Relaxed structures from a DFT study of F at the Σ5 (001) twist grain boundary in bcc Mo

They can include metastable forms and reference structures, such as a clean host or a free molecule. Learned potentials proposed many of the starting structures, and made any amorphous part.

A periodic cell (1 F and 163 Mo atoms), relaxed in r2SCAN with the first 32 atoms held:
164
Lattice="9.9636 0 0 0 9.9636 0 -1.9842 1.9842 26.1971" pbc="T T T"
Mo 8.542 0.077 0
Mo 5.398 1.915 0
Mo 3.56 5.059 0
Mo 0.416 6.897 0
Mo 2.547 2.244 0.391
Mo 6.412 4.729 0.389
Mo 7.529 7.226 0.391
Mo 1.431 9.711 0.389
Mo 3.637 0.346 1.726
Mo 0.344 1.646 1.73
Mo 8.619 5.328 1.726
Mo 5.326 6.629 1.73
Mo 7.367 2.426 1.924
Mo 4.48 3.487 1.946
Mo 1.596 4.55 1.923
Mo 2.384 7.408 1.924
Mo 9.462 8.469 1.946
Mo 6.578 9.532 1.923
Mo 4.986 2.981 24.251
Mo 1.066 5.079 24.274
Mo 3.925 5.868 24.273
Mo 0.004 7.963 24.251
Mo 6.049 10.062 24.274
Mo -1.057 10.85 24.273
Mo 1.845 2.138 24.471
Mo -1.837 3.827 24.467
Mo 6.827 7.12 24.471
Mo 3.145 8.81 24.467
Mo 6.228 4.914 25.808
Mo -1.239 6.03 25.807
Mo 1.246 9.896 25.808
Mo 3.743 11.012 25.807
Mo 8.489 0.503 3.418
Mo 5.457 1.505 3.417
Mo 2.483 2.463 3.402
Mo 9.463 3.495 3.413
Mo 6.478 4.531 3.396
Mo 3.505 5.486 3.418
Mo 0.474 6.488 3.413
Mo 7.466 7.444 3.405
Mo 4.482 8.476 3.408
Mo 1.499 9.512 3.399
Mo 3.486 0.505 4.949
Mo 0.492 1.521 4.948
Mo 8.469 5.483 4.948
Mo 7.465 2.506 4.989
Mo 4.481 3.503 5
Mo 1.496 4.5 4.994
Mo 5.474 6.502 4.951
Mo 2.485 7.49 4.989
Mo 9.464 8.484 5.004
Mo 6.477 9.482 4.996
Mo 6.472 4.512 6.541
Mo 0.491 6.501 6.549
Mo 4.487 8.495 6.542
Mo 1.489 9.493 6.547
Mo 8.469 0.515 6.559
Mo 5.477 1.52 6.568
Mo 2.491 2.512 6.551
Mo 9.464 3.505 6.553
Mo 3.489 5.503 6.558
Mo 7.47 7.498 6.561
Mo 0.49 1.527 8.105
Mo 7.462 2.52 8.116
Mo 4.481 3.515 8.144
Mo 1.495 4.521 8.147
Mo 8.458 5.503 8.105
Mo 5.475 6.507 8.113
Mo 2.493 7.507 8.11
Mo 3.482 10.501 8.112
Mo -0.494 8.486 8.157
Mo 6.478 9.498 8.15
Mo 5.466 1.547 9.727
Mo 2.493 2.573 9.71
Mo -0.471 3.505 9.697
Mo 6.446 4.521 9.681
Mo 3.474 5.492 9.702
Mo 0.502 6.496 9.684
Mo 7.462 7.527 9.709
Mo 4.515 8.498 9.681
Mo 1.481 9.51 9.685
Mo 8.466 10.448 9.697
Mo 0.532 1.544 11.183
Mo 7.57 2.558 11.169
Mo 8.387 5.431 11.161
Mo 5.437 6.534 11.195
Mo 2.591 7.583 11.186
Mo 3.388 10.483 11.171
Mo 4.508 3.444 11.338
Mo 1.417 4.716 11.4
Mo -0.337 8.319 11.365
Mo 6.361 9.626 11.371
Mo 7.4 7.689 12.709
Mo 8.582 10.205 12.706
Mo 2.44 2.852 12.783
Mo 6.651 4.65 12.946
F 4.628 5.282 12.886
Mo 4.437 8.317 12.939
Mo -0.442 3.099 13.087
Mo 1.46 9.904 13.113
Mo 1.83 6.922 13.44
Mo 6.757 1.979 13.485
Mo -0.744 5.9 13.477
Mo 4.239 10.942 13.485
Mo -0.075 8.06 14.803
Mo 6.129 9.767 14.818
Mo 1.089 4.818 14.86
Mo 3.985 5.935 14.943
Mo 1.93 1.852 15.022
Mo 4.931 3.009 14.975
Mo 6.928 6.837 15.007
Mo 2.979 8.928 15.032
Mo -0.921 11.018 15.033
Mo 7.993 3.95 15.065
Mo 4.965 7.912 16.445
Mo 6.95 1.943 16.51
Mo 0.008 2.972 16.524
Mo 2.998 3.952 16.457
Mo 5.964 4.935 16.489
Mo -0.952 5.955 16.503
Mo 1.988 6.915 16.48
Mo 7.975 8.919 16.49
Mo 1.005 9.9 16.508
Mo 4.031 10.917 16.502
Mo -0.004 7.938 18.034
Mo 5.997 9.921 18.042
Mo 2.001 1.954 18.092
Mo 4.98 2.961 18.075
Mo 7.972 3.958 18.105
Mo 1.013 4.95 18.053
Mo 3.988 5.944 18.059
Mo 6.972 6.937 18.079
Mo 3.001 8.922 18.086
Mo -0.987 10.927 18.085
Mo 6.976 1.963 19.642
Mo 2.995 3.956 19.633
Mo 5.987 4.953 19.649
Mo -0.991 5.956 19.647
Mo 1.998 6.95 19.631
Mo 4.989 7.942 19.628
Mo 7.978 8.936 19.636
Mo 1.005 9.931 19.65
Mo 3.991 10.929 19.647
Mo 0.004 2.963 19.652
Mo 1.989 1.973 21.25
Mo 4.987 2.967 21.201
Mo 1.002 4.966 21.204
Mo 3.991 5.951 21.202
Mo 6.969 6.958 21.247
Mo 0.005 7.949 21.192
Mo 3.005 8.941 21.247
Mo 5.982 9.945 21.2
Mo -0.992 10.934 21.209
Mo 7.987 3.962 21.252
Mo 6.976 1.998 22.776
Mo 0.005 2.975 22.789
Mo 2.997 3.95 22.78
Mo 6.021 4.973 22.797
Mo -1.028 5.958 22.794
Mo 1.995 6.98 22.773
Mo 4.986 7.955 22.779
Mo 7.978 8.931 22.78
Mo 1.04 9.952 22.795
Mo 3.953 10.939 22.796

A periodic cell (1 F and 164 Mo atoms), relaxed in r2SCAN with the first 32 atoms held:
165
Lattice="9.9636 0 0 0 9.9636 0 -1.9842 1.9842 26.1971" pbc="T T T"
Mo 8.542 0.077 0
Mo 5.398 1.915 0
Mo 3.56 5.059 0
Mo 0.416 6.897 0
Mo 2.547 2.244 0.391
Mo 6.412 4.729 0.389
Mo 7.529 7.226 0.391
Mo 1.431 9.711 0.389
Mo 3.637 0.346 1.726
Mo 0.344 1.646 1.73
Mo 8.619 5.328 1.726
Mo 5.326 6.629 1.73
Mo 7.367 2.426 1.924
Mo 4.48 3.487 1.946
Mo 1.596 4.55 1.923
Mo 2.384 7.408 1.924
Mo 9.462 8.469 1.946
Mo 6.578 9.532 1.923
Mo 4.986 2.981 24.251
Mo 1.066 5.079 24.274
Mo 3.925 5.868 24.273
Mo 0.004 7.963 24.251
Mo 6.049 10.062 24.274
Mo -1.057 10.85 24.273
Mo 1.845 2.138 24.471
Mo -1.837 3.827 24.467
Mo 6.827 7.12 24.471
Mo 3.145 8.81 24.467
Mo 6.228 4.914 25.808
Mo -1.239 6.03 25.807
Mo 1.246 9.896 25.808
Mo 3.743 11.012 25.807
Mo 8.488 0.494 3.415
Mo 5.457 1.497 3.409
Mo 2.484 2.454 3.395
Mo 9.464 3.486 3.404
Mo 6.479 4.52 3.392
Mo 3.507 5.476 3.413
Mo 0.474 6.478 3.409
Mo 7.466 7.433 3.396
Mo 4.483 8.468 3.404
Mo 1.498 9.504 3.391
Mo 3.488 0.488 4.935
Mo 0.493 1.505 4.936
Mo 8.468 5.469 4.938
Mo 5.476 6.485 4.936
Mo 7.469 2.489 4.978
Mo 4.485 3.484 4.991
Mo 1.497 4.483 4.981
Mo 2.485 7.471 4.974
Mo 9.464 8.467 4.994
Mo 6.481 9.463 4.985
Mo 5.474 1.496 6.543
Mo 2.489 2.491 6.539
Mo 9.465 3.485 6.533
Mo 6.476 4.486 6.529
Mo 3.489 5.473 6.547
Mo 0.495 6.474 6.543
Mo 7.475 7.471 6.542
Mo 4.487 8.466 6.532
Mo 1.489 9.469 6.527
Mo 8.467 10.456 6.549
Mo 0.496 1.495 8.081
Mo 7.48 2.486 8.098
Mo 4.488 3.471 8.137
Mo 1.49 4.494 8.134
Mo 8.459 5.48 8.091
Mo 5.477 6.474 8.082
Mo 2.493 7.471 8.085
Mo -0.499 8.459 8.137
Mo 6.477 9.47 8.135
Mo 3.481 10.46 8.079
Mo 1.463 9.467 9.642
Mo 5.465 1.494 9.673
Mo 2.497 2.525 9.686
Mo -0.485 3.483 9.66
Mo 6.463 4.482 9.654
Mo 3.479 5.439 9.689
Mo 0.511 6.473 9.673
Mo 7.496 7.51 9.699
Mo 4.514 8.464 9.65
Mo 8.444 10.419 9.704
Mo 0.485 1.509 11.137
Mo 5.493 6.456 11.138
Mo 2.561 7.451 11.078
Mo 3.415 10.474 11.079
Mo 7.557 2.562 11.155
Mo 8.382 5.402 11.157
Mo 4.654 3.344 11.373
Mo 1.324 4.621 11.375
Mo -0.301 8.338 11.354
Mo 6.278 9.59 11.358
Mo 2.431 2.732 12.696
Mo 3.548 5.23 12.699
Mo 7.485 7.7 12.672
F 2.98 8.968 12.743
Mo 8.458 10.231 12.675
Mo -0.482 3.072 13.057
Mo 6.462 4.893 13.058
Mo 4.966 7.79 13.351
Mo 1.013 10.138 13.354
Mo 6.701 2.076 13.501
Mo -0.718 5.889 13.501
Mo 1.691 6.951 13.495
Mo 4.291 10.974 13.497
Mo 4.801 3.176 14.809
Mo 1.182 4.783 14.802
Mo -0.15 8.138 14.843
Mo 6.132 9.788 14.839
Mo 1.932 1.921 15.045
Mo 4.053 6.04 15.044
Mo 2.993 8.962 15.025
Mo 7.974 3.983 15.063
Mo 6.964 6.871 15.064
Mo -0.983 11.055 15.064
Mo 6.922 1.981 16.504
Mo -0.015 2.998 16.538
Mo 5.998 4.964 16.544
Mo -0.939 5.982 16.507
Mo 1.964 6.98 16.484
Mo 4.979 7.979 16.541
Mo 7.973 8.962 16.547
Mo 1.003 9.948 16.545
Mo 4.019 10.946 16.489
Mo 2.991 3.981 16.552
Mo 1.998 1.976 18.113
Mo 4.975 2.986 18.054
Mo 7.973 3.979 18.12
Mo 1.006 4.977 18.057
Mo 3.988 5.982 18.105
Mo 6.979 6.959 18.117
Mo -0.005 7.973 18.06
Mo 2.992 8.961 18.096
Mo 5.987 9.953 18.063
Mo -0.994 10.964 18.11
Mo 1.993 6.972 19.643
Mo 6.973 1.989 19.651
Mo 0.004 2.987 19.663
Mo 2.992 3.977 19.664
Mo 5.984 4.972 19.669
Mo -0.991 5.973 19.66
Mo 4.983 7.967 19.667
Mo 7.974 8.959 19.662
Mo 1.004 9.956 19.672
Mo 3.989 10.954 19.652
Mo 4.983 2.984 21.204
Mo 1.002 4.98 21.212
Mo 3.987 5.97 21.219
Mo 0.004 7.965 21.205
Mo 5.981 9.963 21.213
Mo -0.994 10.951 21.221
Mo 1.988 1.987 21.26
Mo 7.985 3.977 21.264
Mo 6.969 6.97 21.261
Mo 3.003 8.958 21.256
Mo 6.976 2.007 22.786
Mo 0.004 2.983 22.795
Mo 2.996 3.957 22.792
Mo 6.02 4.98 22.806
Mo -1.03 5.967 22.804
Mo 1.995 6.989 22.783
Mo 4.986 7.965 22.795
Mo 7.978 8.939 22.793
Mo 1.04 9.961 22.806
Mo 3.951 10.948 22.801

A slab (1 F and 164 Mo atoms), relaxed in r2SCAN with the first 32 atoms held:
165
Lattice="9.9636 0 0 0 9.9636 0 0 0 38.3" pbc="T T F"
Mo 6.091 0.108 15.738
Mo 8.925 0.887 15.743
Mo 5.013 2.987 15.703
Mo 1.109 5.09 15.738
Mo 3.943 5.869 15.743
Mo 0.031 7.969 15.703
Mo 1.841 2.189 15.95
Mo 8.189 3.787 15.952
Mo 6.823 7.171 15.95
Mo 3.207 8.769 15.952
Mo 3.747 1.057 17.239
Mo 6.282 4.921 17.241
Mo 8.729 6.039 17.239
Mo 1.3 9.903 17.241
Mo 6.525 2.136 17.725
Mo 3.495 3.86 17.706
Mo 1.543 7.118 17.725
Mo 8.477 8.842 17.706
Mo 9.441 1.721 18.032
Mo 0.591 4.265 18.031
Mo 4.458 6.703 18.032
Mo 5.572 9.247 18.031
Mo 1.653 2.368 19.405
Mo 8.374 3.621 19.4
Mo 6.635 7.35 19.405
Mo 3.392 8.603 19.4
Mo 7.506 0.505 19.589
Mo 4.61 1.551 19.585
Mo 5.417 4.436 19.588
Mo 2.524 5.487 19.589
Mo 9.592 6.533 19.585
Mo 0.435 9.418 19.588
F 5.503 1.49 4.999
Mo 6.082 0.033 6.47
Mo 8.855 1.09 6.533
Mo 2.183 1.903 6.536
Mo 4.931 2.964 6.465
Mo 8.264 3.933 6.508
Mo 0.835 5.115 6.497
Mo 4.235 5.797 6.493
Mo 6.803 7.139 6.5
Mo 0.231 7.837 6.498
Mo 2.764 9.024 6.507
Mo 1.002 0.013 7.949
Mo 0.063 2.976 7.945
Mo 3.034 3.968 7.917
Mo 6.034 4.968 7.925
Mo 8.985 5.988 7.942
Mo 2.046 6.965 7.938
Mo 4.997 7.986 7.915
Mo 7.994 8.982 7.913
Mo 4.005 0.985 7.968
Mo 7.025 2 7.962
Mo 5.019 2.991 9.537
Mo 1.038 4.986 9.53
Mo 4.029 5.961 9.526
Mo 7.002 6.99 9.539
Mo 0.027 7.973 9.527
Mo 6.01 9.962 9.543
Mo 9.003 0.989 9.562
Mo 2.026 1.996 9.573
Mo 8.016 3.993 9.558
Mo 3.014 8.956 9.557
Mo 4.014 0.994 11.112
Mo 7.009 1.997 11.1
Mo 0.038 2.991 11.101
Mo 3.029 3.983 11.094
Mo 6.021 4.985 11.099
Mo 8.995 5.982 11.104
Mo 2.027 6.974 11.094
Mo 5.012 7.966 11.087
Mo 8.003 8.964 11.094
Mo 1.033 9.96 11.112
Mo 6.013 0.007 12.675
Mo 9 0.989 12.682
Mo 2.019 1.995 12.727
Mo 5.015 2.992 12.665
Mo 8.017 3.982 12.722
Mo 1.029 4.993 12.67
Mo 4.025 5.967 12.668
Mo 6.996 6.979 12.715
Mo 0.033 7.968 12.662
Mo 3.032 8.961 12.722
Mo 7.007 2.013 14.23
Mo 0.035 2.989 14.223
Mo 3.027 3.966 14.227
Mo 2.024 6.993 14.227
Mo 5.015 7.971 14.219
Mo 8.006 8.946 14.227
Mo 1.072 0.006 14.261
Mo 3.978 0.988 14.26
Mo 6.053 4.991 14.257
Mo 8.962 5.97 14.257
Mo 2.523 0.504 21.052
Mo 9.501 1.537 21.055
Mo 6.526 2.494 21.066
Mo 3.5 3.496 21.064
Mo 0.528 4.455 21.055
Mo 7.504 5.486 21.051
Mo 4.519 6.518 21.054
Mo 1.544 7.476 21.066
Mo 8.481 8.478 21.064
Mo 5.51 9.437 21.055
Mo 1.528 2.488 22.621
Mo 8.499 3.503 22.622
Mo 6.51 7.47 22.621
Mo 3.518 8.485 22.622
Mo 7.503 0.505 22.658
Mo 4.517 1.502 22.659
Mo 5.509 4.49 22.658
Mo 2.521 5.487 22.658
Mo 9.499 6.484 22.659
Mo 0.527 9.472 22.658
Mo 2.521 0.503 24.197
Mo 9.496 1.506 24.197
Mo 6.511 2.498 24.196
Mo 3.518 3.491 24.203
Mo 0.531 4.49 24.196
Mo 7.503 5.485 24.197
Mo 4.514 6.488 24.197
Mo 1.529 7.48 24.196
Mo 8.499 8.473 24.203
Mo 5.513 9.472 24.197
Mo 7.502 0.508 25.804
Mo 4.522 1.503 25.803
Mo 1.528 2.497 25.782
Mo 8.497 3.492 25.796
Mo 5.511 4.489 25.803
Mo 2.52 5.49 25.804
Mo 9.504 6.485 25.803
Mo 6.51 7.479 25.782
Mo 3.515 8.474 25.796
Mo 0.53 9.471 25.803
Mo 2.521 0.495 27.345
Mo 9.487 1.502 27.342
Mo 6.509 2.498 27.318
Mo 3.529 3.493 27.345
Mo 0.53 4.501 27.342
Mo 7.503 5.477 27.345
Mo 4.505 6.484 27.342
Mo 1.527 7.48 27.318
Mo 8.511 8.475 27.345
Mo 5.512 9.483 27.342
Mo 1.526 2.497 28.9
Mo 6.508 7.478 28.9
Mo 7.484 0.514 28.982
Mo 4.525 1.522 28.984
Mo 8.492 3.476 28.983
Mo 5.531 4.482 28.982
Mo 2.502 5.496 28.982
Mo 9.507 6.504 28.984
Mo 3.51 8.457 28.983
Mo 0.549 9.464 28.982
Mo 6.51 2.5 30.324
Mo 1.528 7.482 30.324
Mo 2.536 0.635 30.422
Mo 9.625 1.488 30.421
Mo 3.388 3.51 30.424
Mo 0.515 4.362 30.42
Mo 7.517 5.617 30.422
Mo 4.644 6.47 30.421
Mo 8.37 8.491 30.424
Mo 5.497 9.344 30.42
Mo 1.526 2.5 31.805
Mo 6.507 7.482 31.806

A slab (1 F and 164 Mo atoms), relaxed in r2SCAN with the first 32 atoms held:
165
Lattice="9.9636 0 0 0 9.9636 0 0 0 38.3" pbc="T T F"
Mo 6.091 0.108 15.738
Mo 8.925 0.887 15.743
Mo 5.013 2.987 15.703
Mo 1.109 5.09 15.738
Mo 3.943 5.869 15.743
Mo 0.031 7.969 15.703
Mo 1.841 2.189 15.95
Mo 8.189 3.787 15.952
Mo 6.823 7.171 15.95
Mo 3.207 8.769 15.952
Mo 3.747 1.057 17.239
Mo 6.282 4.921 17.241
Mo 8.729 6.039 17.239
Mo 1.3 9.903 17.241
Mo 6.525 2.136 17.725
Mo 3.495 3.86 17.706
Mo 1.543 7.118 17.725
Mo 8.477 8.842 17.706
Mo 9.441 1.721 18.032
Mo 0.591 4.265 18.031
Mo 4.458 6.703 18.032
Mo 5.572 9.247 18.031
Mo 1.653 2.368 19.405
Mo 8.374 3.621 19.4
Mo 6.635 7.35 19.405
Mo 3.392 8.603 19.4
Mo 7.506 0.505 19.589
Mo 4.61 1.551 19.585
Mo 5.417 4.436 19.588
Mo 2.524 5.487 19.589
Mo 9.592 6.533 19.585
Mo 0.435 9.418 19.588
F 9.815 8.038 4.488
Mo 9.798 8.068 6.395
Mo 5.768 0.12 6.494
Mo 9.205 0.936 6.518
Mo 1.848 2.131 6.513
Mo 5.222 2.851 6.497
Mo 7.759 4.036 6.502
Mo 1.251 4.847 6.499
Mo 3.81 6.093 6.509
Mo 7.176 6.865 6.519
Mo 3.265 8.885 6.503
Mo 7.025 1.985 7.948
Mo 0.017 2.995 7.938
Mo 5.998 4.993 7.941
Mo 9.004 5.982 7.925
Mo 1.997 6.989 7.927
Mo 5.029 7.955 7.938
Mo 7.993 8.969 7.931
Mo 1.026 9.956 7.932
Mo 3.999 1.001 7.958
Mo 3.036 3.985 7.952
Mo 9.003 0.987 9.542
Mo 5.02 2.988 9.538
Mo 1.026 4.989 9.533
Mo 4.02 5.976 9.548
Mo 0.025 7.971 9.534
Mo 3.018 8.965 9.546
Mo 6.008 9.962 9.535
Mo 2.019 2 9.556
Mo 8.002 3.984 9.551
Mo 7.013 6.975 9.553
Mo 4.013 0.997 11.111
Mo 7.006 1.996 11.1
Mo 0.031 2.989 11.097
Mo 3.022 3.984 11.1
Mo 6.013 4.983 11.109
Mo 8.994 5.979 11.104
Mo 2.021 6.976 11.093
Mo 5.013 7.972 11.096
Mo 8.005 8.965 11.096
Mo 1.035 9.962 11.105
Mo 6.008 0.01 12.672
Mo 9.005 0.985 12.674
Mo 2.013 1.995 12.721
Mo 5.016 2.988 12.666
Mo 8.013 3.982 12.72
Mo 1.031 4.989 12.673
Mo 4.016 5.971 12.677
Mo 6.999 6.978 12.72
Mo 0.031 7.972 12.665
Mo 3.034 8.962 12.72
Mo 7.005 2.012 14.23
Mo 0.033 2.991 14.222
Mo 3.024 3.965 14.229
Mo 2.024 6.995 14.228
Mo 5.015 7.97 14.221
Mo 8.007 8.947 14.228
Mo 1.069 0.009 14.258
Mo 3.978 0.986 14.259
Mo 6.053 4.989 14.26
Mo 8.958 5.971 14.259
Mo 2.523 0.504 21.051
Mo 9.501 1.537 21.054
Mo 6.526 2.494 21.066
Mo 3.5 3.496 21.064
Mo 0.528 4.455 21.055
Mo 7.505 5.486 21.052
Mo 4.519 6.518 21.055
Mo 1.545 7.475 21.066
Mo 8.482 8.478 21.064
Mo 5.51 9.437 21.055
Mo 1.529 2.488 22.621
Mo 8.5 3.503 22.622
Mo 6.51 7.47 22.621
Mo 3.518 8.485 22.622
Mo 7.504 0.505 22.658
Mo 4.518 1.502 22.659
Mo 5.509 4.49 22.658
Mo 2.522 5.487 22.658
Mo 9.5 6.484 22.659
Mo 0.528 9.472 22.658
Mo 2.522 0.503 24.197
Mo 9.497 1.507 24.197
Mo 6.512 2.498 24.196
Mo 3.518 3.492 24.203
Mo 0.532 4.49 24.197
Mo 7.503 5.485 24.197
Mo 4.515 6.488 24.197
Mo 1.53 7.48 24.196
Mo 8.5 8.473 24.203
Mo 5.513 9.472 24.197
Mo 7.503 0.508 25.805
Mo 4.523 1.503 25.803
Mo 1.529 2.497 25.782
Mo 8.498 3.493 25.796
Mo 5.512 4.489 25.803
Mo 2.521 5.49 25.805
Mo 9.505 6.485 25.803
Mo 6.511 7.479 25.782
Mo 3.516 8.474 25.796
Mo 0.531 9.471 25.803
Mo 2.523 0.495 27.345
Mo 9.488 1.503 27.343
Mo 6.51 2.498 27.318
Mo 3.53 3.494 27.345
Mo 0.531 4.502 27.342
Mo 7.504 5.477 27.345
Mo 4.506 6.484 27.343
Mo 1.528 7.48 27.318
Mo 8.512 8.475 27.345
Mo 5.513 9.483 27.342
Mo 1.527 2.497 28.9
Mo 6.509 7.479 28.9
Mo 7.485 0.515 28.983
Mo 4.526 1.523 28.984
Mo 8.493 3.476 28.983
Mo 5.532 4.482 28.982
Mo 2.503 5.497 28.983
Mo 9.508 6.504 28.984
Mo 3.512 8.458 28.983
Mo 0.55 9.464 28.982
Mo 6.51 2.501 30.324
Mo 1.528 7.482 30.324
Mo 2.536 0.636 30.423
Mo 9.628 1.488 30.422
Mo 3.391 3.51 30.424
Mo 0.515 4.362 30.42
Mo 7.518 5.618 30.423
Mo 4.646 6.47 30.422
Mo 8.373 8.492 30.424
Mo 5.497 9.344 30.42
Mo 1.528 2.502 31.806
Mo 6.51 7.484 31.806

A slab (1 F and 164 Mo atoms), relaxed in r2SCAN with the first 32 atoms held:
165
Lattice="9.9636 0 0 0 9.9636 0 0 0 38.3" pbc="T T F"
Mo 6.091 0.108 15.738
Mo 8.925 0.887 15.743
Mo 5.013 2.987 15.703
Mo 1.109 5.09 15.738
Mo 3.943 5.869 15.743
Mo 0.031 7.969 15.703
Mo 1.841 2.189 15.95
Mo 8.189 3.787 15.952
Mo 6.823 7.171 15.95
Mo 3.207 8.769 15.952
Mo 3.747 1.057 17.239
Mo 6.282 4.921 17.241
Mo 8.729 6.039 17.239
Mo 1.3 9.903 17.241
Mo 6.525 2.136 17.725
Mo 3.495 3.86 17.706
Mo 1.543 7.118 17.725
Mo 8.477 8.842 17.706
Mo 9.441 1.721 18.032
Mo 0.591 4.265 18.031
Mo 4.458 6.703 18.032
Mo 5.572 9.247 18.031
Mo 1.653 2.368 19.405
Mo 8.374 3.621 19.4
Mo 6.635 7.35 19.405
Mo 3.392 8.603 19.4
Mo 7.506 0.505 19.589
Mo 4.61 1.551 19.585
Mo 5.417 4.436 19.588
Mo 2.524 5.487 19.589
Mo 9.592 6.533 19.585
Mo 0.435 9.418 19.588
F 8.91 0.831 4.486
Mo 8.904 0.801 6.393
Mo 6.064 0.203 6.516
Mo 2.156 2.209 6.503
Mo 4.866 2.816 6.509
Mo 8.096 4.224 6.502
Mo 0.913 4.773 6.508
Mo 4.163 6.182 6.497
Mo 6.885 6.737 6.497
Mo 0.148 8.145 6.517
Mo 2.972 8.728 6.503
Mo 1.025 0.007 7.927
Mo 4.015 0.98 7.944
Mo 7.016 1.991 7.927
Mo 0.019 2.961 7.928
Mo 9.015 5.989 7.943
Mo 2.017 6.962 7.937
Mo 5.025 7.989 7.946
Mo 8.001 8.958 7.928
Mo 3.022 3.998 7.952
Mo 6.006 4.964 7.957
Mo 6.017 0.004 9.54
Mo 8.999 0.987 9.537
Mo 2.021 1.993 9.545
Mo 5.008 2.982 9.541
Mo 8.005 3.981 9.545
Mo 1.027 4.986 9.547
Mo 4.022 5.979 9.54
Mo 7.012 6.972 9.546
Mo 0.035 7.978 9.537
Mo 3.024 8.963 9.551
Mo 4.015 0.993 11.109
Mo 7.008 1.996 11.093
Mo 0.034 2.986 11.095
Mo 3.024 3.98 11.101
Mo 6.016 4.98 11.113
Mo 8.995 5.977 11.108
Mo 2.022 6.975 11.097
Mo 5.016 7.97 11.1
Mo 8.005 8.964 11.094
Mo 1.034 9.962 11.104
Mo 6.01 0.011 12.673
Mo 9.002 0.985 12.673
Mo 2.017 1.999 12.721
Mo 5.015 2.986 12.665
Mo 8.015 3.982 12.719
Mo 1.026 4.988 12.676
Mo 4.021 5.969 12.676
Mo 6.998 6.977 12.718
Mo 0.035 7.973 12.664
Mo 3.031 8.961 12.721
Mo 7.006 2.012 14.228
Mo 0.033 2.988 14.222
Mo 3.025 3.964 14.23
Mo 2.024 6.994 14.23
Mo 5.016 7.97 14.223
Mo 8.008 8.947 14.228
Mo 1.07 0.007 14.26
Mo 3.978 0.987 14.26
Mo 6.054 4.991 14.26
Mo 8.958 5.967 14.259
Mo 2.523 0.504 21.051
Mo 9.501 1.536 21.054
Mo 6.527 2.494 21.066
Mo 3.499 3.496 21.064
Mo 0.528 4.455 21.055
Mo 7.504 5.486 21.051
Mo 4.519 6.518 21.055
Mo 1.545 7.476 21.066
Mo 8.481 8.478 21.064
Mo 5.51 9.437 21.054
Mo 1.528 2.488 22.621
Mo 8.499 3.503 22.622
Mo 6.51 7.47 22.621
Mo 3.518 8.485 22.622
Mo 7.503 0.505 22.658
Mo 4.518 1.502 22.659
Mo 5.509 4.49 22.658
Mo 2.522 5.487 22.658
Mo 9.499 6.484 22.658
Mo 0.527 9.472 22.658
Mo 2.521 0.503 24.197
Mo 9.497 1.506 24.197
Mo 6.512 2.498 24.196
Mo 3.518 3.491 24.203
Mo 0.531 4.49 24.197
Mo 7.503 5.485 24.197
Mo 4.515 6.488 24.197
Mo 1.53 7.48 24.196
Mo 8.499 8.473 24.203
Mo 5.513 9.472 24.196
Mo 7.502 0.508 25.804
Mo 4.522 1.503 25.803
Mo 1.528 2.497 25.782
Mo 8.497 3.492 25.796
Mo 5.512 4.489 25.803
Mo 2.52 5.49 25.804
Mo 9.504 6.485 25.803
Mo 6.51 7.479 25.782
Mo 3.515 8.474 25.796
Mo 0.53 9.471 25.803
Mo 2.522 0.495 27.345
Mo 9.487 1.502 27.342
Mo 6.509 2.498 27.318
Mo 3.529 3.493 27.345
Mo 0.53 4.501 27.342
Mo 7.503 5.477 27.345
Mo 4.505 6.484 27.342
Mo 1.527 7.48 27.318
Mo 8.511 8.475 27.345
Mo 5.512 9.483 27.341
Mo 1.526 2.497 28.9
Mo 6.508 7.478 28.9
Mo 7.484 0.514 28.982
Mo 4.525 1.522 28.984
Mo 8.493 3.476 28.983
Mo 5.532 4.482 28.983
Mo 2.502 5.496 28.982
Mo 9.507 6.504 28.984
Mo 3.511 8.457 28.983
Mo 0.55 9.463 28.983
Mo 6.51 2.5 30.324
Mo 1.529 7.481 30.324
Mo 2.536 0.636 30.422
Mo 9.626 1.488 30.421
Mo 3.388 3.509 30.424
Mo 0.516 4.362 30.42
Mo 7.518 5.618 30.422
Mo 4.644 6.47 30.422
Mo 8.37 8.491 30.424
Mo 5.497 9.344 30.42
Mo 1.526 2.5 31.806
Mo 6.508 7.482 31.806
